Relaxed structures: P-31c Ti6O(10-10) on P42/mnm IrO2(101)

2 cells of Ti6O(10-10) on 4 of IrO2(101), with [1-21-3] along [1-2-1]; the film is strained by +4.1% and −2.3% in the plane and −0.9% along its normal. The learned potential PET-MAD placed the film on the substrate, for up to three pairs of terminations. DFT then relaxed up to 6 Å on each side of the interface, with the rest of the substrate held and the rest of the film rigid, and the same atoms of each slab alone.

The interface (40 Ir, 92 O and 72 Ti atoms), relaxed in r2SCAN+rVV10:
204
Lattice="8.9403 5.4736 0 -8.9403 5.4736 0 0 0 38.4" pbc="T T F"
O -3.611 3.43 6.986
O 0.859 3.43 6.986
O 5.329 3.43 6.986
O -7.572 6.166 6.989
O -3.102 6.166 6.989
O 1.369 6.166 6.989
O 5.839 6.166 6.989
O 0.859 8.904 6.986
Ir 0.114 1.889 7.788
Ir -6.824 4.625 7.787
Ir -2.353 4.625 7.787
Ir 2.117 4.625 7.787
Ir 6.587 4.625 7.787
Ir -4.356 7.362 7.788
Ir 0.114 7.362 7.788
Ir 4.584 7.362 7.788
O -1.372 2.982 8.553
O 3.098 2.982 8.553
O -5.34 5.719 8.555
O -0.87 5.719 8.555
O 3.6 5.719 8.555
O 8.07 5.719 8.555
O -1.372 8.456 8.553
O 3.098 8.456 8.553
O 0.831 1.629 9.591
O -3.064 4.37 9.592
O 1.407 4.37 9.592
O 5.877 4.37 9.592
O -3.639 7.103 9.591
O 0.831 7.103 9.591
O 5.301 7.103 9.591
O 1.407 9.843 9.592
Ir -2.217 2.737 10.346
Ir 2.253 2.737 10.346
Ir -4.491 5.474 10.346
Ir -0.021 5.474 10.346
Ir 4.449 5.474 10.346
Ir 8.92 5.474 10.346
Ir -2.217 8.211 10.346
Ir 2.253 8.211 10.346
O -1.389 1.118 11.152
O -5.319 3.854 11.152
O -0.849 3.854 11.152
O 3.622 3.854 11.152
O -5.859 6.591 11.152
O -1.389 6.591 11.152
O 3.081 6.591 11.152
O -0.849 9.327 11.152
O -3.09 2.519 12.145
O 1.38 2.519 12.145
O -8.085 5.256 12.145
O -3.615 5.256 12.145
O 0.855 5.256 12.145
O 5.325 5.256 12.145
O -3.09 7.992 12.145
O 1.38 7.992 12.145
Ir -4.47 3.646 12.942
Ir 0 3.646 12.942
Ir 4.47 3.646 12.942
Ir -6.705 6.383 12.942
Ir -2.235 6.383 12.942
Ir 2.235 6.383 12.942
Ir 6.705 6.383 12.942
Ir 0 9.12 12.942
O -0.851 2.032 13.732
O -5.886 4.744 13.721
O -1.379 4.778 13.715
O -5.337 7.529 13.73
O -0.855 7.517 13.734
O 3.609 7.5 13.718
O 3.106 4.789 13.758
O 7.56 4.774 13.751
O -3.607 3.407 14.69
O 0.896 3.432 14.691
O 5.374 3.456 14.744
O -7.559 6.144 14.711
O -3.137 6.17 14.691
O 1.35 6.183 14.73
O 5.876 6.168 14.741
O 0.863 8.908 14.759
Ir 0.045 1.837 15.503
Ir -6.661 4.567 15.538
Ir -2.241 4.571 15.461
Ir 2.238 4.583 15.534
Ir -0.049 7.327 15.533
Ir 4.461 7.294 15.495
Ir -4.49 7.359 15.501
Ir 6.796 4.599 15.591
O -1.254 3.045 16.237
O -5.339 5.766 16.207
O -0.958 5.752 16.241
O 3.19 3.065 16.323
O 3.157 8.455 16.318
O 3.605 5.693 16.359
O 8.128 5.763 16.376
O -1.32 8.485 16.364
O 1.098 1.615 17.159
O -3.186 4.275 17.237
O 5.393 7.16 17.224
O 1.242 4.339 17.308
O -3.586 7.087 17.282
O 0.663 7.131 17.443
O -7.268 4.485 17.573
O 6.168 4.466 17.629
Ir -2.213 2.804 18.109
Ir -0.176 5.38 18.204
Ir -4.397 5.47 18.151
Ir 2.039 2.851 18.347
Ir 4.452 5.226 18.292
Ir 2.076 8.187 18.354
Ir -8.578 5.66 18.476
Ir -2.352 8.079 18.459
Ti 4.487 7.509 18.884
O -1.078 1.329 19.184
O 2.736 6.369 19.151
O -5.222 3.796 19.284
O -1.102 3.946 19.382
O -1.68 6.358 19.367
O -5.518 7.029 19.385
Ti 7.049 5.011 19.503
Ti -6.505 5.263 19.612
Ti 0.277 6.982 19.779
O -0.909 8.671 19.845
Ti 4.57 3.604 19.923
Ti 0.687 3.873 20.04
Ti -3.639 6.427 20.015
O 2.679 3.872 20.12
Ti -2.051 2.472 20.455
Ti 0.25 1.019 21.005
Ti 2.619 5.672 20.964
Ti 0.651 9.239 21.036
O 5.985 4.365 21.225
Ti 2.681 2.23 21.3
Ti -4.366 3.811 21.276
Ti -1.705 5.108 21.29
Ti 5.081 6.252 21.429
O 1.496 7.323 21.363
Ti -1.946 8.014 21.44
O 1.395 1.666 22.727
Ti -6.608 5.247 22.667
Ti 7.222 5.192 22.699
Ti 0.232 6.465 22.693
Ti 0.515 3.565 22.774
Ti 4.713 3.726 22.781
O -3.041 4.504 22.799
Ti -3.908 6.373 22.751
Ti 2.728 7.944 22.768
Ti -2.209 2.62 22.909
Ti 2.452 5.137 24.088
Ti 0.468 9.224 24.126
Ti 0.156 1.038 24.197
Ti 2.732 2.33 24.217
Ti -4.357 3.851 24.248
Ti -1.71 5.162 24.222
Ti 4.961 6.473 24.201
Ti -2.119 7.921 24.226
Ti -2.075 2.437 25.632
Ti 0.483 3.739 25.637
Ti 4.573 3.907 25.645
Ti 7.238 5.008 25.644
Ti -6.545 5.174 25.632
O 3.67 5.827 25.647
Ti -3.988 6.476 25.637
Ti 0.102 6.644 25.645
Ti 2.768 7.745 25.644
O -0.8 8.564 25.647
Ti 0.093 1.154 27.087
Ti 2.774 2.284 27.087
O -0.801 3.09 27.103
Ti -4.377 3.891 27.087
Ti -1.696 5.02 27.087
Ti 2.403 5.151 27.113
O -5.272 5.826 27.103
Ti 4.945 6.499 27.106
Ti -2.067 7.888 27.113
Ti 0.475 9.236 27.106
Ti 4.644 3.808 28.521
Ti 7.172 5.098 28.526
Ti 0.174 6.545 28.521
Ti 2.702 7.835 28.526
Ti -2.119 2.486 28.56
Ti 0.519 3.686 28.558
Ti -6.589 5.222 28.56
Ti -3.952 6.423 28.558
Ti 0.078 1.063 30.033
Ti 2.805 2.366 30.038
Ti -4.392 3.8 30.033
O 5.905 4.454 30.042
Ti -1.665 5.103 30.038
Ti 2.328 5.242 29.984
Ti 5.01 6.398 29.98
O 1.435 7.191 30.042
Ti -2.142 7.979 29.984
Ti 0.539 9.134 29.98
O 1.439 1.714 31.42
Ti -2.195 2.684 31.356
Ti 0.599 3.481 31.36
Ti 4.484 3.992 31.379
O -3.031 4.451 31.42
Ti 7.326 4.914 31.377
Ti -6.666 5.421 31.356
Ti -3.871 6.218 31.36
Ti 0.014 6.729 31.379
Ti 2.855 7.651 31.377

The strained slab of P-31c Ti6O(10-10) alone (12 O and 72 Ti atoms), relaxed in r2SCAN+rVV10:
84
Lattice="8.9403 5.4736 0 -8.9403 5.4736 0 0 0 25.6" pbc="T T F"
Ti 4.306 4.033 7.046
Ti 7.316 4.933 7.045
Ti -0.164 6.77 7.046
Ti 2.845 7.671 7.045
Ti -2.274 2.636 7.117
Ti 0.486 3.594 7.117
Ti -6.744 5.373 7.117
Ti -3.984 6.33 7.116
O 5.811 4.483 8.322
O 1.341 7.22 8.322
Ti 0.067 1.095 8.456
Ti 2.614 2.399 8.456
Ti -4.403 3.831 8.456
Ti -1.856 5.136 8.456
Ti 2.261 5.28 8.466
Ti 4.891 6.424 8.463
Ti -2.209 8.017 8.466
Ti 0.421 9.161 8.463
O 1.34 1.748 9.948
Ti -2.221 2.602 9.893
Ti 0.431 3.63 9.894
Ti 4.557 3.807 9.879
O -3.13 4.484 9.948
Ti 7.064 5.163 9.879
Ti -6.691 5.338 9.893
Ti -4.039 6.367 9.894
Ti 0.087 6.544 9.88
Ti 2.595 7.9 9.879
Ti 2.285 5.194 11.312
Ti 4.863 6.512 11.309
Ti -2.185 7.931 11.312
Ti 0.393 9.249 11.309
Ti 0.028 1.085 11.376
Ti 2.654 2.41 11.374
Ti -4.442 3.822 11.376
Ti -1.816 5.147 11.374
Ti -2.172 2.466 12.781
Ti 0.386 3.767 12.786
Ti 4.476 3.935 12.794
Ti 7.141 5.036 12.794
Ti -6.642 5.202 12.781
O 3.574 5.855 12.796
Ti -4.084 6.504 12.786
Ti 0.006 6.672 12.794
Ti 2.671 7.773 12.794
O -0.896 8.592 12.796
Ti -0.003 1.183 14.236
Ti 2.677 2.312 14.237
Ti -4.474 3.919 14.236
Ti -1.793 5.049 14.237
O -0.898 3.118 14.252
Ti 2.306 5.179 14.262
O -5.368 5.855 14.252
Ti 4.849 6.527 14.256
Ti -2.164 7.916 14.262
Ti 0.378 9.264 14.256
Ti -2.215 2.514 15.709
Ti 0.422 3.715 15.707
Ti 4.548 3.837 15.67
Ti 7.075 5.126 15.676
Ti -6.685 5.251 15.709
Ti -4.048 6.451 15.707
Ti 0.078 6.574 15.67
Ti 2.605 7.863 15.676
Ti 2.232 5.27 17.133
Ti 4.913 6.426 17.129
Ti -2.239 8.007 17.133
Ti 0.443 9.163 17.129
Ti -0.019 1.091 17.182
Ti 2.708 2.395 17.187
Ti -4.489 3.828 17.182
O 5.808 4.482 17.191
Ti -1.762 5.132 17.187
O 1.338 7.219 17.191
Ti -2.292 2.713 18.505
Ti 0.502 3.509 18.509
Ti 4.387 4.02 18.529
Ti 7.229 4.943 18.526
Ti -6.762 5.449 18.505
Ti -3.968 6.246 18.509
Ti -0.083 6.757 18.529
Ti 2.759 7.679 18.526
O 1.343 1.742 18.569
O -3.128 4.479 18.569

The strained slab of P-31c Ti6O(10-10) alone (12 O and 72 Ti atoms), relaxed in r2SCAN+rVV10:
84
Lattice="8.9403 5.4736 0 -8.9403 5.4736 0 0 0 25.6" pbc="T T F"
O 5.95 7.157 7.047
O 1.48 9.894 7.047
Ti 0.651 0.724 7.08
Ti -3.82 3.461 7.08
Ti 0.012 3.984 7.095
Ti 2.949 4.855 7.094
Ti 6.78 5.379 7.082
Ti -4.46 6.724 7.094
Ti -1.523 7.595 7.094
Ti 2.31 8.116 7.082
Ti -1.624 2.327 8.404
O 1.479 4.421 8.395
Ti -6.094 5.064 8.404
Ti 4.584 6.515 8.404
O -2.991 7.158 8.395
Ti 0.114 9.251 8.404
Ti 2.394 2.464 8.468
Ti 5.034 3.642 8.468
Ti -2.076 5.201 8.466
Ti 0.564 6.378 8.467
Ti 0.571 0.902 9.891
Ti -3.899 3.638 9.891
Ti 0.201 3.776 9.921
Ti 2.757 5.067 9.92
Ti 6.857 5.204 9.894
Ti -4.269 6.513 9.921
Ti -1.713 7.803 9.92
Ti 2.387 7.941 9.894
O 8.185 5.79 11.347
O 3.715 8.527 11.346
Ti -1.64 2.25 11.353
Ti 2.436 2.364 11.351
Ti 4.992 3.743 11.353
Ti -6.11 4.987 11.353
Ti -2.034 5.101 11.35
Ti 0.522 6.48 11.352
Ti 4.598 6.593 11.353
Ti 0.128 9.329 11.353
Ti 0.525 0.972 12.821
O 3.712 3.055 12.814
Ti -3.945 3.709 12.821
Ti 0.143 3.869 12.811
Ti 2.812 4.976 12.811
Ti 6.907 5.135 12.825
O -0.758 5.792 12.814
Ti -4.328 6.605 12.811
Ti -1.658 7.713 12.811
Ti 2.437 7.872 12.825
Ti -1.704 2.34 14.227
Ti -6.174 5.077 14.227
Ti 4.667 6.498 14.223
Ti 0.196 9.235 14.223
Ti 2.425 2.411 14.289
Ti 5.006 3.691 14.285
Ti -2.045 5.148 14.289
Ti 0.536 6.427 14.285
Ti 0.566 0.845 15.707
Ti -3.904 3.582 15.707
Ti 0.221 3.762 15.724
Ti 2.744 5.074 15.732
Ti 6.857 5.253 15.704
Ti -4.249 6.498 15.724
O 5.946 7.155 15.687
Ti -1.726 7.811 15.732
Ti 2.387 7.99 15.704
O 1.476 9.892 15.687
Ti 2.37 2.453 17.148
Ti -2.1 5.19 17.148
Ti -1.692 2.313 17.158
Ti 5.061 3.639 17.152
Ti -6.162 5.049 17.158
Ti 0.591 6.375 17.152
Ti 4.656 6.514 17.166
Ti 0.186 9.251 17.166
O 1.478 4.416 17.275
O -2.992 7.153 17.275
Ti 0.611 0.843 18.519
Ti -3.859 3.579 18.519
Ti 6.828 5.242 18.513
Ti 2.358 7.979 18.513
Ti -0.01 3.938 18.563
Ti 2.966 4.889 18.568
Ti -4.48 6.674 18.563
Ti -1.504 7.626 18.568

The interface (40 Ir, 92 O and 72 Ti atoms), relaxed in r2SCAN+rVV10:
204
Lattice="8.9403 5.4736 0 -8.9403 5.4736 0 0 0 38.4" pbc="T T F"
O -3.611 3.43 6.545
O 0.859 3.43 6.545
O 5.329 3.43 6.545
O -7.572 6.166 6.547
O -3.102 6.166 6.547
O 1.369 6.166 6.547
O 5.839 6.166 6.547
O 0.859 8.904 6.545
Ir 0.114 1.889 7.346
Ir -6.824 4.625 7.346
Ir -2.353 4.625 7.346
Ir 2.117 4.625 7.346
Ir 6.587 4.625 7.346
Ir -4.356 7.362 7.346
Ir 0.114 7.362 7.346
Ir 4.584 7.362 7.346
O -1.372 2.982 8.112
O 3.098 2.982 8.112
O -5.34 5.719 8.114
O -0.87 5.719 8.114
O 3.6 5.719 8.114
O 8.07 5.719 8.114
O -1.372 8.456 8.112
O 3.098 8.456 8.112
O 0.831 1.629 9.149
O -3.639 7.103 9.149
O 0.831 7.103 9.149
O 5.301 7.103 9.149
O -3.064 4.37 9.151
O 1.407 4.37 9.151
O 5.877 4.37 9.151
O 1.407 9.843 9.151
Ir -2.217 2.737 9.904
Ir 2.253 2.737 9.904
Ir -4.491 5.474 9.905
Ir -0.021 5.474 9.905
Ir 4.449 5.474 9.905
Ir 8.92 5.474 9.905
Ir -2.217 8.211 9.904
Ir 2.253 8.211 9.904
O -1.389 1.118 10.711
O -5.319 3.854 10.711
O -0.849 3.854 10.711
O 3.622 3.854 10.711
O -5.859 6.591 10.711
O -1.389 6.591 10.711
O 3.081 6.591 10.711
O -0.849 9.327 10.711
O -3.09 2.519 11.704
O 1.38 2.519 11.704
O -8.085 5.256 11.704
O -3.615 5.256 11.704
O 0.855 5.256 11.704
O 5.325 5.256 11.704
O -3.09 7.992 11.704
O 1.38 7.992 11.704
Ir -4.47 3.646 12.5
Ir 0 3.646 12.5
Ir 4.47 3.646 12.5
Ir -6.705 6.383 12.5
Ir -2.235 6.383 12.5
Ir 2.235 6.383 12.5
Ir 6.705 6.383 12.5
Ir 0 9.12 12.5
O -0.86 2.045 13.292
O -5.856 4.768 13.302
O -1.359 4.789 13.298
O 3.079 4.771 13.284
O 7.556 4.774 13.289
O -5.32 7.505 13.276
O -0.845 7.502 13.315
O 3.606 7.521 13.301
O -3.594 3.428 14.27
O 0.876 3.44 14.282
O 5.354 3.426 14.264
O -7.584 6.152 14.265
O -3.093 6.159 14.273
O 1.365 6.172 14.298
O 5.817 6.165 14.267
O 0.862 8.879 14.281
Ir -4.465 7.312 15.038
Ir -0.001 1.845 15.059
Ir -6.714 4.542 15.081
Ir -2.207 4.571 15.078
Ir 2.264 4.593 15.069
Ir 6.711 4.58 15.061
Ir -0.015 7.306 15.124
Ir 4.438 7.311 15.085
O 3.151 3.003 15.787
O 3.568 5.743 15.85
O -5.401 5.758 15.809
O 8.019 5.762 15.81
O -1.323 3.004 15.851
O -0.889 5.719 15.921
O -1.32 8.499 15.856
O 3.111 8.453 15.882
O 0.949 1.585 16.841
O -3.208 4.252 16.784
O -3.53 7.097 16.818
O 5.828 4.341 16.9
O 5.368 6.984 16.854
O 1.266 9.751 16.866
O 1.504 4.449 17.015
O 0.83 7.121 17.013
Ir -2.283 2.666 17.737
Ir 2.331 2.727 17.749
Ir -4.443 5.52 17.675
Ir -0.018 10.916 17.715
Ir -2.256 8.316 17.833
Ir 4.592 5.482 17.858
Ir 0.028 5.56 17.938
Ir 2.068 8.334 17.962
O -5.323 3.975 18.571
O -1.098 1.373 18.66
O 3.905 3.711 18.745
Ti 2.308 4.905 18.835
O -5.831 6.628 18.786
O -1.316 6.747 18.84
O 3.101 6.771 18.849
O -1.101 9.586 18.841
O -1.174 4.019 18.855
Ti 1.05 1.311 19.215
Ti -3.388 3.978 19.238
Ti -3.213 6.756 19.291
Ti 5.732 4.028 20.012
Ti 4.761 6.871 20.021
Ti 0.465 9.623 19.963
Ti -5.691 5.071 20.194
Ti -1.215 2.354 20.318
Ti -1.159 5.262 20.334
Ti 1.453 6.944 20.28
Ti 3.229 2.593 20.363
O -0.119 0.608 20.729
O -4.542 3.353 20.717
O 4.472 3.421 21.749
Ti 0.947 4.133 21.695
O 0.069 6.153 21.681
Ti -0.885 8.003 21.836
Ti 3.602 5.301 21.878
Ti -3.678 6.927 21.866
Ti 1.248 1.355 21.969
Ti -3.212 4.158 21.966
Ti 7.557 5.359 21.954
Ti 3.172 8.122 22.054
Ti 5.493 6.775 23.218
Ti 0.993 9.502 23.212
Ti -0.96 2.727 23.254
Ti 3.139 2.794 23.305
Ti 5.712 3.978 23.284
Ti -5.487 5.47 23.263
Ti -1.257 5.501 23.293
Ti 1.247 6.699 23.309
Ti 1.328 1.181 24.725
O -2.24 2 24.727
Ti -3.142 3.918 24.725
Ti 0.955 4.084 24.712
O -6.71 4.737 24.727
Ti 3.513 5.386 24.717
Ti 7.603 5.554 24.726
Ti -3.515 6.821 24.712
Ti -0.958 8.123 24.717
Ti 3.133 8.29 24.726
Ti -0.958 2.655 26.198
Ti 3.13 2.815 26.188
Ti 5.799 3.922 26.188
O 2.229 4.738 26.19
Ti -5.428 5.392 26.198
Ti -1.341 5.551 26.188
Ti 1.329 6.659 26.188
Ti 5.424 6.818 26.201
O -2.241 7.474 26.19
Ti 0.954 9.555 26.201
Ti 1.31 1.276 27.621
Ti -3.161 4.013 27.621
Ti 7.691 5.455 27.603
Ti 3.221 8.192 27.603
Ti 0.916 4.116 27.658
Ti 3.499 5.37 27.663
Ti -3.554 6.853 27.658
Ti -0.971 8.107 27.663
Ti 5.374 6.899 29.039
Ti 0.904 9.636 29.039
O 0.046 0.628 29.089
Ti -0.888 2.531 29.103
Ti 3.171 2.705 29.138
O -4.424 3.365 29.089
Ti 5.743 4.063 29.077
Ti -5.358 5.268 29.103
Ti -1.3 5.442 29.138
Ti 1.272 6.8 29.077
Ti 0.837 4.244 30.432
Ti -3.633 6.981 30.432
Ti 1.455 1.037 30.501
Ti -3.016 3.774 30.501
Ti 3.497 5.218 30.5
Ti 7.735 5.391 30.537
Ti -0.973 7.955 30.5
Ti 3.265 8.128 30.537
O 4.452 3.384 30.603
O -0.018 6.121 30.603
Ti 5.39 6.665 31.759
Ti 0.92 9.402 31.759
Ti 5.862 3.935 31.86
Ti 1.392 6.672 31.86

The strained slab of P-31c Ti6O(10-10) alone (12 O and 72 Ti atoms), relaxed in r2SCAN+rVV10:
84
Lattice="8.9403 5.4736 0 -8.9403 5.4736 0 0 0 25.92" pbc="T T F"
Ti 1.464 1.249 6.567
Ti -3.006 3.986 6.567
Ti 0.926 3.951 6.686
Ti -3.544 6.687 6.686
O 0.017 0.67 7.805
O -4.453 3.407 7.805
Ti -0.992 2.463 7.853
Ti 3.305 2.654 7.883
Ti -5.462 5.2 7.853
Ti -1.165 5.391 7.883
Ti 5.216 6.983 7.943
Ti 0.746 9.719 7.943
Ti 5.957 3.907 7.971
Ti 1.487 6.644 7.971
Ti 1.318 1.358 9.311
O 4.505 3.424 9.332
Ti -3.152 4.095 9.311
Ti 3.539 5.303 9.31
Ti 7.668 5.48 9.328
O 0.035 6.161 9.332
Ti -0.931 8.04 9.31
Ti 3.198 8.217 9.328
Ti 0.896 4.212 9.363
Ti -3.574 6.949 9.363
Ti 5.401 6.879 10.739
Ti 0.931 9.616 10.739
Ti -0.945 2.68 10.758
Ti 3.2 2.757 10.814
Ti 5.793 4.05 10.801
Ti -5.416 5.417 10.758
Ti -1.27 5.494 10.814
Ti 1.322 6.787 10.801
Ti 1.334 1.226 12.227
O -2.233 2.044 12.23
Ti -3.136 3.962 12.227
Ti 0.961 4.128 12.215
O -6.704 4.781 12.23
Ti 3.519 5.43 12.22
Ti 7.609 5.598 12.228
Ti -3.509 6.865 12.215
Ti -0.951 8.167 12.22
Ti 3.139 8.335 12.228
Ti -0.951 2.7 13.7
Ti 3.136 2.859 13.69
Ti 5.806 3.966 13.69
O 2.236 4.782 13.692
Ti -5.421 5.436 13.7
Ti -1.334 5.596 13.69
Ti 1.336 6.703 13.69
Ti 5.431 6.862 13.704
O -2.235 7.519 13.692
Ti 0.961 9.599 13.704
Ti 1.316 1.321 15.123
Ti -3.154 4.057 15.123
Ti 7.697 5.5 15.106
Ti 3.227 8.237 15.106
Ti 0.922 4.16 15.161
Ti 3.506 5.415 15.166
Ti -3.548 6.897 15.161
Ti -0.965 8.152 15.166
Ti 5.38 6.944 16.542
Ti 0.91 9.68 16.542
O 0.053 0.672 16.591
Ti -0.881 2.576 16.605
Ti 3.177 2.749 16.641
O -4.418 3.409 16.591
Ti 5.749 4.107 16.579
Ti -5.351 5.313 16.605
Ti -1.293 5.486 16.641
Ti 1.279 6.844 16.579
Ti 0.844 4.289 17.934
Ti -3.627 7.025 17.934
Ti 1.461 1.081 18.003
Ti -3.009 3.818 18.003
Ti 3.503 5.263 18.003
Ti 7.742 5.436 18.04
Ti -0.967 8 18.003
Ti 3.272 8.172 18.04
O 4.459 3.428 18.105
O -0.011 6.165 18.105
Ti 5.396 6.71 19.261
Ti 0.926 9.447 19.261
Ti 5.869 3.979 19.363
Ti 1.398 6.716 19.363
